Relaxed structures from a DFT study of an adatom of Ni on free-standing monolayer GaS

They can include metastable forms and reference structures, such as a clean host or a free molecule. Learned potentials proposed many of the starting structures, and made any amorphous part.

A slab (Ga72NiS72, charge +2, net moment 2 μB), relaxed in r2SCAN+rVV10:
145
Lattice="21.4627 0 0 -10.7314 18.5873 0 0 0 21" pbc="T T F"
S 0.02 2.077 7.648
S 17.864 2.076 7.648
S 8.941 17.53 7.645
S 7.157 2.069 7.748
S 10.726 2.069 7.747
S -1.79 5.213 7.661
S -3.583 8.275 7.734
S 0.005 8.276 7.733
S 3.581 8.264 7.747
S 14.303 8.264 7.746
S -5.368 11.358 7.744
S -1.789 11.364 7.74
S 1.789 11.359 7.745
S 5.365 11.354 7.747
S 12.518 11.354 7.747
S -7.146 14.445 7.734
S 3.567 14.446 7.733
S -3.575 14.456 7.741
S -0.004 14.456 7.74
S -8.899 17.529 7.662
S 5.321 17.53 7.663
S -5.352 17.553 7.735
S -1.789 17.557 7.744
S 1.774 17.553 7.735
S 3.589 2.071 7.756
S 14.295 2.072 7.756
S 1.798 5.171 7.757
S 5.373 5.168 7.752
S 8.942 5.166 7.754
S 12.511 5.168 7.751
S 16.085 5.172 7.756
S 7.155 8.26 7.754
S 10.729 8.261 7.753
S 8.942 11.35 7.751
S 7.151 14.443 7.755
S 10.732 14.442 7.754
Ga -1.789 3.133 8.632
Ga -10.702 18.569 8.63
Ga 7.124 18.569 8.632
Ga 7.163 0.003 8.821
Ga 10.722 0.003 8.821
Ga 1.786 3.096 8.761
Ga 5.391 3.112 8.826
Ga 8.942 3.104 8.828
Ga 12.492 3.112 8.825
Ga 16.099 3.097 8.758
Ga -3.575 6.219 8.787
Ga -0.004 6.22 8.787
Ga 3.601 6.212 8.825
Ga 7.162 6.201 8.832
Ga 10.722 6.201 8.832
Ga 14.283 6.213 8.825
Ga -1.789 9.306 8.81
Ga 1.794 9.3 8.821
Ga 5.37 9.291 8.828
Ga 8.942 9.284 8.832
Ga 12.514 9.291 8.827
Ga 16.089 9.3 8.82
Ga -3.577 12.393 8.818
Ga -0.001 12.393 8.818
Ga 3.574 12.383 8.821
Ga 7.152 12.363 8.825
Ga 10.732 12.362 8.825
Ga 14.31 12.383 8.82
Ga -8.922 15.479 8.788
Ga -5.357 15.484 8.811
Ga -1.789 15.49 8.818
Ga 1.778 15.484 8.811
Ga 5.342 15.48 8.788
Ga 8.942 15.492 8.757
Ga -7.136 18.574 8.789
Ga 3.558 18.575 8.79
Ga -10.643 18.533 11.048
Ga -1.792 3.204 11.051
Ga 7.062 18.535 11.052
Ga 1.91 3.169 11.223
Ga 15.975 3.168 11.221
Ga -3.582 6.222 11.227
Ga 0.003 6.223 11.226
Ga -1.789 9.304 11.249
Ga 8.943 15.348 11.219
Ga -8.925 15.474 11.227
Ga 5.345 15.474 11.228
Ga -7.132 18.58 11.228
Ga 3.553 18.579 11.229
Ga 7.161 0.001 11.26
Ga 10.724 0.001 11.26
Ga 5.403 3.114 11.265
Ga 8.942 3.103 11.269
Ga 12.48 3.115 11.264
Ga 3.609 6.222 11.265
Ga 7.163 6.202 11.273
Ga 10.721 6.202 11.272
Ga 14.274 6.221 11.264
Ga -5.371 9.3 11.259
Ga 1.792 9.3 11.259
Ga 5.369 9.292 11.269
Ga 8.942 9.283 11.272
Ga 12.515 9.291 11.268
Ga -7.152 12.385 11.259
Ga -3.577 12.393 11.257
Ga -0.002 12.393 11.258
Ga 3.574 12.386 11.259
Ga 7.149 12.351 11.265
Ga 10.735 12.351 11.264
Ga -5.359 15.486 11.251
Ga -1.789 15.489 11.258
Ga 1.78 15.485 11.251
S -0.088 2.015 12.193
S 17.97 2.017 12.198
S 8.941 17.653 12.197
S 3.581 2.059 12.325
S 7.157 2.062 12.349
S 10.728 2.063 12.349
S 14.304 2.06 12.324
S -1.789 5.14 12.287
S 1.783 5.171 12.322
S 12.516 5.166 12.35
S 16.1 5.17 12.322
S -3.575 8.254 12.327
S -0.004 8.255 12.327
S 3.575 8.267 12.349
S 14.309 8.266 12.349
S -5.366 11.359 12.337
S -1.79 11.357 12.333
S 1.787 11.36 12.337
S 5.361 11.359 12.348
S 12.523 11.358 12.348
S -7.161 14.462 12.327
S -3.58 14.459 12.333
S 0.001 14.459 12.334
S 3.582 14.463 12.328
S 7.147 14.459 12.322
S 10.737 14.458 12.324
S -8.966 17.568 12.286
S -5.374 17.557 12.327
S -1.789 17.554 12.338
S 1.795 17.556 12.327
S 5.386 17.567 12.288
S 5.368 5.166 12.351
S 8.942 5.163 12.352
S 7.153 8.262 12.351
S 10.732 8.262 12.351
S 8.942 11.355 12.35
Ni 19.674 1.032 13.355

A slab (Ga72NiS72, charge +2, net moment 2 μB), relaxed in r2SCAN+rVV10:
145
Lattice="21.4627 0 0 -10.7314 18.5873 0 0 0 21" pbc="T T F"
S 0 2.141 7.619
S -8.877 17.518 7.621
S 8.878 17.517 7.62
S 3.596 2.075 7.749
S 17.868 2.076 7.748
S 10.732 14.436 7.748
S 7.166 2.067 7.76
S 10.732 2.064 7.769
S 14.298 2.067 7.76
S -1.796 5.184 7.764
S 1.797 5.184 7.764
S 5.373 5.172 7.76
S 8.945 5.165 7.766
S 12.518 5.165 7.766
S 16.091 5.172 7.76
S -3.578 8.266 7.772
S 0 8.27 7.768
S 3.579 8.266 7.772
S 7.153 8.262 7.769
S 10.732 8.258 7.766
S 14.31 8.262 7.769
S 8.939 11.349 7.76
S 12.525 11.349 7.76
S -5.362 11.356 7.772
S -1.788 11.359 7.775
S 1.788 11.36 7.775
S 5.363 11.356 7.772
S -7.14 14.441 7.764
S 7.14 14.44 7.764
S -3.569 14.453 7.768
S 0 14.457 7.775
S 3.57 14.453 7.768
S -5.344 17.551 7.764
S -1.784 17.554 7.772
S 1.784 17.554 7.772
S 5.344 17.551 7.764
Ga 0 0.001 8.42
Ga 7.178 0.01 8.842
Ga 10.731 0.004 8.849
Ga 14.285 0.011 8.842
Ga -1.793 3.11 8.763
Ga 1.794 3.11 8.763
Ga 5.401 3.119 8.828
Ga 8.954 3.106 8.842
Ga 12.51 3.106 8.842
Ga 16.062 3.118 8.828
Ga 0 6.218 8.832
Ga 3.599 6.212 8.842
Ga 7.167 6.201 8.843
Ga 10.732 6.196 8.843
Ga 14.297 6.201 8.842
Ga 17.865 6.211 8.842
Ga -1.79 9.299 8.849
Ga 1.791 9.299 8.849
Ga 5.369 9.292 8.85
Ga 8.945 9.281 8.843
Ga 12.519 9.281 8.843
Ga 16.094 9.292 8.85
Ga -3.573 12.388 8.85
Ga 3.574 12.388 8.849
Ga 7.152 12.366 8.842
Ga 10.732 12.351 8.827
Ga 14.312 12.366 8.842
Ga -8.934 15.479 8.763
Ga -5.346 15.479 8.833
Ga -1.783 15.488 8.85
Ga 1.783 15.489 8.849
Ga 5.347 15.479 8.833
Ga 8.935 15.479 8.763
Ga -7.14 18.585 8.765
Ga 7.141 18.585 8.763
Ga 0 12.392 8.851
Ga -0.001 0.002 10.806
Ga 3.653 0.059 11.217
Ga 17.811 0.059 11.216
Ga 1.877 3.134 11.215
Ga 19.586 3.133 11.216
Ga 8.957 15.395 11.215
Ga 12.507 15.395 11.216
Ga 7.177 0.014 11.282
Ga 10.731 0.005 11.289
Ga 14.286 0.014 11.281
Ga 5.425 3.132 11.267
Ga 8.957 3.107 11.283
Ga 12.506 3.107 11.282
Ga 16.038 3.132 11.268
Ga 0 6.206 11.268
Ga 3.601 6.209 11.282
Ga 7.169 6.204 11.283
Ga 10.732 6.196 11.283
Ga 14.294 6.203 11.283
Ga 17.863 6.209 11.282
Ga -1.789 9.296 11.288
Ga 1.79 9.296 11.288
Ga 5.37 9.291 11.29
Ga 8.944 9.277 11.283
Ga 12.519 9.277 11.283
Ga 16.093 9.291 11.29
Ga 10.732 12.324 11.267
Ga -3.576 12.39 11.289
Ga 0 12.392 11.29
Ga 3.576 12.39 11.288
Ga 7.155 12.365 11.282
Ga 14.308 12.365 11.282
Ga -5.357 15.485 11.269
Ga -1.786 15.489 11.289
Ga 1.787 15.49 11.288
Ga 5.358 15.485 11.268
S 0.001 1.948 12.191
S -9.046 17.614 12.187
S 9.045 17.614 12.189
S 3.597 2.077 12.325
S 17.867 2.077 12.326
S -1.785 5.138 12.336
S 1.786 5.138 12.336
S 10.732 14.434 12.325
S -7.175 14.472 12.337
S 7.176 14.472 12.336
S -5.389 17.565 12.337
S 5.389 17.565 12.336
S 7.163 2.07 12.364
S 10.732 2.068 12.365
S 14.3 2.071 12.364
S 5.374 5.168 12.364
S 8.946 5.165 12.363
S 12.517 5.165 12.363
S 16.089 5.168 12.364
S 0 8.248 12.362
S -3.576 8.257 12.367
S 3.576 8.257 12.367
S 7.156 8.26 12.366
S 10.732 8.258 12.363
S 14.307 8.26 12.366
S 8.943 11.349 12.364
S 12.52 11.35 12.364
S -5.369 11.362 12.367
S -1.79 11.358 12.366
S 1.79 11.358 12.366
S 5.369 11.362 12.367
S -3.588 14.463 12.362
S 0 14.459 12.366
S 3.589 14.463 12.362
S -1.792 17.556 12.367
S 1.793 17.556 12.366
Ni 0.001 -0.001 13.381

A slab (Ga72NiS72), relaxed in r2SCAN+rVV10:
145
Lattice="21.4627 0 0 -10.7314 18.5873 0 0 0 21" pbc="T T F"
S 3.572 2.06 8.149
S 7.149 2.063 8.137
S 10.726 2.063 8.137
S 14.303 2.06 8.149
S -1.794 5.173 8.136
S 1.779 5.167 8.149
S 5.359 5.163 8.135
S 8.938 5.163 8.133
S 12.516 5.163 8.135
S 16.096 5.167 8.149
S 3.57 8.263 8.137
S 7.148 8.262 8.133
S 10.727 8.262 8.132
S 14.305 8.263 8.137
S -5.37 11.36 8.145
S -1.794 11.359 8.147
S 1.782 11.36 8.145
S 5.358 11.36 8.137
S 8.937 11.361 8.134
S 12.517 11.36 8.137
S -3.582 14.457 8.147
S -0.006 14.457 8.147
S 7.144 14.46 8.149
S 10.731 14.46 8.149
S -8.94 17.551 8.136
S -1.794 17.554 8.145
S 5.352 17.551 8.136
S -0.017 2.059 8.183
S 17.892 2.059 8.183
S -3.582 8.261 8.152
S -0.006 8.261 8.152
S -7.16 14.458 8.152
S 3.572 14.458 8.152
S -5.372 17.555 8.153
S 1.784 17.555 8.152
S 8.937 17.569 8.183
Ga 7.151 0.002 9.219
Ga 10.724 0.002 9.219
Ga -1.794 3.127 9.244
Ga 1.785 3.1 9.211
Ga 5.365 3.1 9.214
Ga 8.938 3.098 9.21
Ga 12.51 3.1 9.214
Ga 16.089 3.099 9.211
Ga -3.576 6.197 9.229
Ga -0.011 6.197 9.229
Ga 3.576 6.2 9.214
Ga 7.149 6.197 9.206
Ga 10.726 6.197 9.206
Ga 14.3 6.2 9.214
Ga -1.794 9.296 9.224
Ga 1.785 9.295 9.219
Ga 5.36 9.294 9.209
Ga 8.938 9.294 9.206
Ga 12.515 9.294 9.21
Ga 16.089 9.295 9.219
Ga -3.582 12.392 9.221
Ga -0.006 12.392 9.221
Ga 3.572 12.39 9.219
Ga 7.148 12.387 9.213
Ga 10.727 12.387 9.213
Ga 14.303 12.39 9.219
Ga -8.945 15.495 9.229
Ga -5.369 15.489 9.224
Ga -1.794 15.49 9.221
Ga 1.781 15.489 9.224
Ga 5.357 15.495 9.229
Ga 8.937 15.488 9.211
Ga -10.712 18.574 9.244
Ga -7.162 18.583 9.229
Ga 3.574 18.583 9.229
Ga 7.124 18.573 9.244
Ga 1.803 3.11 11.64
Ga 8.937 3.1 11.647
Ga 16.072 3.109 11.64
Ga 7.151 6.197 11.644
Ga 10.724 6.197 11.644
Ga 5.361 9.294 11.647
Ga 8.938 9.292 11.644
Ga 12.514 9.294 11.647
Ga 7.146 12.38 11.65
Ga 10.729 12.381 11.65
Ga 8.937 15.467 11.64
Ga 3.574 0 11.671
Ga 7.153 0.002 11.656
Ga 10.722 0.002 11.656
Ga 14.301 0 11.671
Ga 5.372 3.101 11.651
Ga 12.503 3.101 11.65
Ga -1.794 3.166 11.677
Ga -0.004 6.199 11.671
Ga 3.58 6.205 11.65
Ga 14.295 6.205 11.65
Ga 17.88 6.199 11.67
Ga -1.794 9.297 11.66
Ga 1.787 9.296 11.656
Ga 16.088 9.296 11.656
Ga -3.582 12.392 11.659
Ga -0.006 12.392 11.658
Ga 3.571 12.388 11.656
Ga 14.303 12.388 11.656
Ga -5.368 15.488 11.661
Ga -1.794 15.49 11.658
Ga 1.78 15.488 11.66
Ga 5.358 15.488 11.67
Ga 12.516 15.488 11.67
Ga -10.677 18.554 11.678
Ga 7.09 18.553 11.678
Ni 19.672 1.033 12.69
S 3.588 2.074 12.726
S 7.155 2.068 12.728
S 10.72 2.068 12.727
S 14.287 2.074 12.726
S 1.799 5.174 12.726
S 5.367 5.167 12.722
S 8.938 5.165 12.719
S 12.508 5.167 12.722
S 16.077 5.174 12.725
S -3.586 8.269 12.733
S -0.002 8.269 12.733
S 3.577 8.266 12.728
S 7.15 8.261 12.719
S 10.725 8.261 12.719
S 14.298 8.266 12.727
S -5.371 11.359 12.731
S -1.794 11.361 12.734
S 1.783 11.359 12.731
S 5.359 11.353 12.727
S 8.937 11.352 12.722
S 12.515 11.353 12.727
S 7.147 14.439 12.725
S 10.727 14.439 12.725
S -7.155 14.45 12.733
S -3.581 14.456 12.734
S -0.007 14.456 12.734
S 3.567 14.45 12.733
S -5.363 17.555 12.733
S -1.794 17.555 12.731
S 1.775 17.555 12.732
S -1.794 5.193 12.777
S -8.922 17.54 12.777
S 5.334 17.54 12.778
S 0.099 2.127 12.868
S 17.777 2.125 12.866
S 8.936 17.435 12.867

A slab (Ga72NiS72, charge +1, net moment 1 μB), relaxed in r2SCAN+rVV10:
145
Lattice="21.4627 0 0 -10.7314 18.5873 0 0 0 21" pbc="T T F"
S 0.005 2.125 7.692
S -8.897 17.528 7.704
S 8.892 17.519 7.688
S 3.591 2.072 7.77
S 7.163 2.067 7.79
S 10.735 2.064 7.795
S 14.308 2.065 7.791
S 17.882 2.068 7.775
S -1.792 5.176 7.786
S 1.796 5.179 7.78
S 5.373 5.168 7.785
S 8.949 5.162 7.789
S 12.524 5.161 7.792
S 16.097 5.164 7.791
S -3.578 8.265 7.795
S -0.001 8.267 7.791
S 3.578 8.266 7.787
S 7.156 8.26 7.785
S 10.735 8.256 7.788
S 14.312 8.258 7.794
S -5.366 11.358 7.795
S -1.791 11.362 7.797
S 1.785 11.36 7.793
S 5.361 11.355 7.784
S 8.942 11.35 7.783
S 12.524 11.351 7.788
S -7.151 14.45 7.791
S 7.142 14.443 7.776
S 10.731 14.44 7.768
S -3.578 14.458 7.795
S -0.004 14.458 7.797
S 3.57 14.455 7.788
S -5.358 17.557 7.791
S -1.788 17.556 7.796
S 1.785 17.555 7.794
S 5.352 17.551 7.783
Ga 21.454 0.002 8.554
Ga 3.586 0.008 8.83
Ga -1.791 3.107 8.822
Ga 1.804 3.112 8.82
Ga 8.936 15.468 8.817
Ga 12.516 15.477 8.827
Ga 7.144 18.584 8.82
Ga 7.165 0.006 8.868
Ga 10.731 0.002 8.872
Ga 14.297 0.003 8.865
Ga 5.384 3.109 8.857
Ga 8.952 3.102 8.867
Ga 12.519 3.1 8.869
Ga 16.087 3.104 8.86
Ga 0.003 6.208 8.858
Ga 3.591 6.207 8.86
Ga 7.165 6.198 8.862
Ga 10.736 6.194 8.866
Ga 14.306 6.196 8.869
Ga 17.878 6.205 8.866
Ga -5.367 9.294 8.871
Ga -1.79 9.298 8.87
Ga 1.79 9.297 8.866
Ga 5.369 9.292 8.861
Ga 8.946 9.283 8.861
Ga 12.521 9.284 8.866
Ga -3.578 12.392 8.872
Ga -0.002 12.393 8.871
Ga 3.575 12.388 8.864
Ga 7.15 12.374 8.857
Ga 10.731 12.369 8.854
Ga 14.309 12.38 8.867
Ga -5.361 15.488 8.863
Ga -1.789 15.49 8.872
Ga 1.784 15.489 8.869
Ga 5.356 15.481 8.854
Ga 21.428 0.024 10.948
Ga 7.164 0.007 11.306
Ga 10.731 0.002 11.311
Ga 14.298 0.003 11.303
Ga 17.85 0.023 11.267
Ga 3.612 0.052 11.275
Ga 1.851 3.139 11.264
Ga 5.398 3.118 11.297
Ga 8.954 3.103 11.306
Ga 12.517 3.101 11.308
Ga 16.077 3.109 11.3
Ga 19.636 3.118 11.268
Ga 0.003 6.205 11.294
Ga 3.592 6.211 11.298
Ga 7.166 6.2 11.3
Ga 10.734 6.195 11.305
Ga 14.304 6.197 11.307
Ga 17.878 6.203 11.304
Ga -5.367 9.293 11.31
Ga -1.789 9.298 11.308
Ga 1.79 9.297 11.304
Ga 5.369 9.292 11.3
Ga 8.945 9.282 11.299
Ga 12.521 9.283 11.305
Ga -3.579 12.393 11.31
Ga -0.001 12.393 11.309
Ga 3.576 12.389 11.302
Ga 7.15 12.371 11.295
Ga 10.731 12.354 11.294
Ga 14.307 12.38 11.305
Ga 8.94 15.418 11.261
Ga 12.494 15.433 11.272
Ga -5.369 15.492 11.298
Ga -1.791 15.49 11.31
Ga 1.785 15.489 11.307
Ga 5.361 15.483 11.291
S 0.029 2.04 12.287
S 8.983 17.544 12.286
S -8.995 17.585 12.28
S 3.588 2.084 12.373
S 7.16 2.07 12.382
S 10.734 2.066 12.386
S 14.31 2.064 12.382
S 17.89 2.063 12.365
S -1.783 5.152 12.367
S 1.796 5.168 12.368
S 5.373 5.17 12.377
S 8.946 5.165 12.382
S 12.521 5.163 12.384
S 16.098 5.162 12.382
S -3.576 8.26 12.384
S 0.001 8.258 12.379
S 3.579 8.265 12.379
S 7.156 8.261 12.377
S 10.732 8.259 12.381
S 14.309 8.259 12.385
S -5.369 11.361 12.385
S -1.791 11.361 12.385
S 1.789 11.36 12.381
S 5.365 11.356 12.377
S 8.941 11.351 12.375
S 12.519 11.352 12.381
S 7.156 14.449 12.363
S 10.721 14.439 12.37
S -7.173 14.467 12.368
S -3.589 14.463 12.382
S -0.002 14.459 12.384
S 3.582 14.459 12.376
S -5.383 17.565 12.369
S -1.792 17.556 12.386
S 1.791 17.554 12.384
S 5.379 17.556 12.365
Ni 21.452 0.009 13.312

A slab (Ga72NiS72, charge +1, net moment 1 μB), relaxed in r2SCAN+rVV10:
145
Lattice="21.4627 0 0 -10.7314 18.5873 0 0 0 21" pbc="T T F"
S 0.004 2.065 8.115
S 3.589 2.061 8.101
S 7.16 2.062 8.095
S 10.732 2.062 8.097
S 14.301 2.058 8.099
S 17.894 2.062 8.123
S -1.787 5.168 8.109
S 1.792 5.173 8.1
S 5.372 5.165 8.091
S 8.947 5.163 8.095
S 12.521 5.163 8.099
S 16.098 5.17 8.103
S -3.577 8.26 8.111
S 0 8.261 8.108
S 3.579 8.265 8.095
S 7.157 8.263 8.095
S 10.734 8.261 8.099
S 14.309 8.261 8.105
S -5.366 11.358 8.108
S -1.79 11.356 8.108
S 1.786 11.358 8.104
S 5.365 11.359 8.098
S 8.945 11.358 8.1
S 12.522 11.358 8.105
S -7.155 14.456 8.112
S -3.579 14.454 8.108
S -0.003 14.454 8.106
S 3.574 14.454 8.106
S 7.146 14.452 8.1
S 10.739 14.453 8.105
S 5.359 17.549 8.102
S -8.936 17.552 8.111
S -5.365 17.552 8.109
S -1.789 17.551 8.103
S 1.786 17.551 8.105
S 8.946 17.561 8.125
Ga 1.811 3.109 9.145
Ga 16.083 3.103 9.139
Ga 8.941 15.473 9.14
Ga 0.019 0 9.16
Ga 3.591 -0.001 9.183
Ga 7.16 0.001 9.178
Ga 10.726 -0.001 9.176
Ga -1.778 3.112 9.158
Ga 5.385 3.106 9.168
Ga 8.946 3.1 9.171
Ga 12.508 3.102 9.172
Ga -3.58 6.204 9.184
Ga 0.007 6.205 9.181
Ga 3.594 6.206 9.169
Ga 7.162 6.199 9.169
Ga 10.73 6.198 9.173
Ga 14.299 6.201 9.177
Ga -5.369 9.295 9.182
Ga -1.788 9.297 9.184
Ga 1.793 9.295 9.178
Ga 5.37 9.293 9.171
Ga 8.945 9.289 9.173
Ga 12.518 9.291 9.179
Ga -7.153 12.386 9.183
Ga -3.578 12.39 9.184
Ga -0.002 12.389 9.181
Ga 3.575 12.385 9.177
Ga 7.153 12.377 9.174
Ga 10.733 12.379 9.179
Ga -8.936 15.481 9.186
Ga -5.362 15.486 9.185
Ga -1.79 15.487 9.181
Ga 1.782 15.484 9.181
Ga 5.356 15.479 9.179
Ga 3.565 18.582 9.178
Ga 7.137 18.576 9.163
Ga 3.597 0.002 11.621
Ga 7.16 0.001 11.616
Ga 10.722 -0.001 11.614
Ga 1.879 3.148 11.575
Ga 5.398 3.109 11.606
Ga 8.946 3.101 11.61
Ga 12.496 3.103 11.611
Ga 16.003 3.138 11.57
Ga -1.81 3.183 11.592
Ga -3.586 6.209 11.623
Ga 0.012 6.209 11.62
Ga 3.604 6.216 11.606
Ga 7.164 6.2 11.608
Ga 10.728 6.198 11.611
Ga 14.293 6.205 11.617
Ga -1.789 9.296 11.622
Ga 1.794 9.295 11.616
Ga 5.371 9.292 11.61
Ga 8.945 9.287 11.612
Ga 12.517 9.29 11.617
Ga 16.093 9.296 11.62
Ga -3.578 12.39 11.622
Ga -0.002 12.389 11.619
Ga 3.573 12.381 11.615
Ga 7.148 12.365 11.613
Ga 10.733 12.371 11.618
Ga 14.31 12.385 11.621
Ga 8.932 15.385 11.572
Ga -8.934 15.473 11.625
Ga -5.362 15.486 11.623
Ga -1.791 15.486 11.62
Ga 1.779 15.483 11.618
Ga 5.349 15.469 11.618
Ga -10.665 18.525 11.595
Ga 7.068 18.537 11.592
Ga 3.552 18.581 11.618
S 3.605 2.074 12.685
S 7.164 2.067 12.691
S 10.727 2.064 12.692
S 14.293 2.065 12.69
S -1.788 5.18 12.717
S 1.811 5.179 12.684
S 5.377 5.168 12.685
S 8.945 5.163 12.686
S 12.515 5.163 12.69
S 16.092 5.157 12.693
S -3.58 8.262 12.699
S 0.004 8.262 12.696
S 3.584 8.266 12.691
S 7.157 8.26 12.687
S 10.731 8.259 12.691
S 14.307 8.26 12.696
S -5.367 11.357 12.699
S -1.79 11.356 12.697
S 1.787 11.355 12.694
S 5.363 11.353 12.692
S 8.941 11.352 12.692
S 12.519 11.355 12.697
S 3.57 14.447 12.694
S 7.147 14.441 12.691
S -7.154 14.452 12.7
S -3.578 14.454 12.698
S -0.003 14.453 12.696
S 10.725 14.453 12.695
S -8.925 17.545 12.72
S 5.334 17.535 12.716
S -5.361 17.555 12.696
S -1.791 17.553 12.694
S 1.778 17.551 12.694
S 17.81 2.063 12.751
S 8.904 17.487 12.754
Ni 19.816 1.113 12.909
S 0.167 2.163 12.886

A slab (Ga72NiS72, charge +1, net moment 1 μB), relaxed in r2SCAN+rVV10:
145
Lattice="21.4627 0 0 -10.7314 18.5873 0 0 0 21" pbc="T T F"
S 0.019 2.082 7.686
S 3.586 2.07 7.748
S 7.157 2.068 7.748
S 10.729 2.068 7.748
S 14.3 2.07 7.747
S 17.867 2.082 7.686
S -1.788 5.193 7.705
S -3.581 8.268 7.746
S 0.004 8.268 7.746
S -5.367 11.359 7.75
S -1.788 11.36 7.747
S 1.79 11.359 7.75
S -7.149 14.451 7.744
S -3.575 14.455 7.745
S -0.002 14.455 7.745
S 3.573 14.451 7.744
S -8.912 17.54 7.694
S 5.335 17.54 7.694
S 8.943 17.543 7.695
S -5.356 17.554 7.742
S -1.788 17.555 7.747
S 1.779 17.554 7.742
S 1.797 5.169 7.751
S 5.37 5.167 7.753
S 8.943 5.167 7.753
S 12.516 5.167 7.753
S 16.089 5.169 7.75
S 3.581 8.264 7.753
S 7.156 8.263 7.755
S 10.73 8.263 7.755
S 14.305 8.264 7.753
S 5.368 11.359 7.754
S 8.943 11.358 7.757
S 12.518 11.359 7.754
S 7.156 14.453 7.756
S 10.73 14.453 7.756
Ga 0.024 0 8.699
Ga 17.862 0 8.699
Ga -1.788 3.114 8.711
Ga 7.16 0.003 8.822
Ga 10.726 0.003 8.822
Ga 1.796 3.102 8.8
Ga 5.379 3.105 8.824
Ga 8.943 3.103 8.825
Ga 12.507 3.105 8.825
Ga 16.089 3.102 8.8
Ga -3.579 6.206 8.807
Ga 0.002 6.206 8.807
Ga 3.589 6.204 8.827
Ga 7.159 6.2 8.83
Ga 10.727 6.2 8.829
Ga 14.297 6.204 8.827
Ga -5.369 9.297 8.825
Ga -1.788 9.298 8.82
Ga 1.793 9.297 8.825
Ga 5.369 9.294 8.829
Ga 8.943 9.291 8.832
Ga 12.517 9.294 8.829
Ga -7.152 12.387 8.825
Ga -3.576 12.391 8.822
Ga 0 12.391 8.823
Ga 3.576 12.388 8.825
Ga 7.154 12.381 8.83
Ga 10.732 12.381 8.83
Ga -8.932 15.487 8.804
Ga -5.359 15.487 8.817
Ga -1.788 15.489 8.821
Ga 1.783 15.487 8.817
Ga 5.355 15.487 8.805
Ga 8.943 15.495 8.798
Ga -7.142 18.585 8.802
Ga 3.565 18.585 8.802
Ga -1.788 3.153 11.138
Ga -10.661 18.562 11.121
Ga 7.085 18.562 11.121
Ga 3.595 -0.001 11.242
Ga 14.291 -0.001 11.242
Ga -3.583 6.204 11.246
Ga 0.006 6.204 11.246
Ga 8.943 15.396 11.249
Ga -8.931 15.483 11.243
Ga 5.355 15.484 11.244
Ga 7.16 0.002 11.26
Ga 10.726 0.002 11.26
Ga 1.868 3.133 11.251
Ga 5.389 3.106 11.263
Ga 8.943 3.102 11.264
Ga 12.497 3.106 11.263
Ga 16.018 3.133 11.25
Ga 3.594 6.208 11.266
Ga 7.16 6.2 11.268
Ga 10.726 6.2 11.268
Ga 14.293 6.208 11.266
Ga -5.368 9.296 11.263
Ga -1.788 9.296 11.258
Ga 1.792 9.296 11.263
Ga 5.369 9.293 11.268
Ga 8.943 9.29 11.271
Ga 12.517 9.293 11.268
Ga -7.152 12.388 11.263
Ga -3.576 12.391 11.261
Ga -0.001 12.391 11.261
Ga 3.575 12.388 11.263
Ga 7.151 12.372 11.269
Ga 10.735 12.372 11.269
Ga -5.36 15.487 11.255
Ga -1.788 15.488 11.259
Ga 1.783 15.487 11.255
S 8.943 17.621 12.224
S -0.027 2.044 12.254
S 17.913 2.044 12.254
S 3.594 2.058 12.338
S 7.16 2.064 12.342
S 10.726 2.064 12.342
S 14.292 2.058 12.338
S -1.788 5.146 12.309
S 1.791 5.168 12.338
S 5.369 5.164 12.344
S 8.943 5.163 12.344
S 12.516 5.164 12.344
S 16.095 5.168 12.338
S -3.576 8.254 12.332
S -0.001 8.255 12.333
S 3.578 8.264 12.344
S 7.154 8.262 12.346
S 10.732 8.262 12.346
S 14.308 8.264 12.344
S -5.365 11.359 12.339
S -1.788 11.356 12.336
S 1.788 11.359 12.339
S 5.363 11.36 12.346
S 8.943 11.359 12.348
S 12.523 11.36 12.345
S -7.156 14.462 12.331
S -3.577 14.457 12.335
S 0.001 14.457 12.335
S 3.58 14.462 12.331
S 7.146 14.459 12.341
S 10.741 14.459 12.341
S -8.952 17.564 12.308
S -5.367 17.555 12.329
S -1.788 17.553 12.336
S 1.791 17.555 12.329
S 5.376 17.565 12.308
Ni 19.674 1.051 13.314
